Relaxed crystal structures

KFe2S3 (Cmcm), relaxed in PBE:
{"group": "Cmcm", "cell": {"a": 9.063, "b": 11.375, "c": 5.279}, "sites": [["K", "4c", 0, 0.1741, 0.25], ["Fe", "8e", 0.3551, 0, 0], ["S", "4c", 0, 0.6113, 0.25], ["S", "8g", 0.2212, 0.8921, 0.25]]}

KFeS2 (C2/c), relaxed in PBE:
{"group": "C2/c", "cell": {"a": 7.743, "b": 11.167, "c": 5.857, "beta": 117.88}, "sites": [["K", "4e", 0, 0.3584, 0.25], ["Fe", "4e", 0, 0.9916, 0.25], ["S", "8f", 0.1916, 0.1062, 0.1311]]}

KFeSe2 (C2/c), relaxed in PBE:
{"group": "C2/c", "cell": {"a": 7.389, "b": 11.923, "c": 5.539, "beta": 112.48}, "sites": [["K", "4e", 0, 0.3616, 0.25], ["Fe", "4e", 0, 0.9981, 0.25], ["Se", "8f", 0.1971, 0.1123, 0.1036]]}

KFeS2 (I-42d), relaxed in PBE:
{"group": "I-42d", "cell": {"a": 6.734, "c": 9.081}, "sites": [["K", "4a", 0, 0, 0], ["Fe", "4b", 0, 0, 0.5], ["S", "8d", 0.3689, 0.25, 0.125]]}

LiFeS2 (Pna21), relaxed in PBE:
{"group": "Pna2_1", "cell": {"a": 6.516, "b": 7.78, "c": 6.246}, "sites": [["Li", "4a", 0.0866, 0.6213, 0], ["Fe", "4a", 0.0746, 0.1261, 0.0042], ["S", "4a", 0.0612, 0.1079, 0.3586], ["S", "4a", 0.101, 0.6435, 0.3974]]}

RbFeS2 (C2/c), relaxed in PBE:
{"group": "C2/c", "cell": {"a": 7.346, "b": 11.983, "c": 5.315, "beta": 111.12}, "sites": [["Rb", "4e", 0, 0.3542, 0.25], ["Fe", "4e", 0, 0.9986, 0.25], ["S", "8f", 0.1839, 0.1034, 0.0943]]}
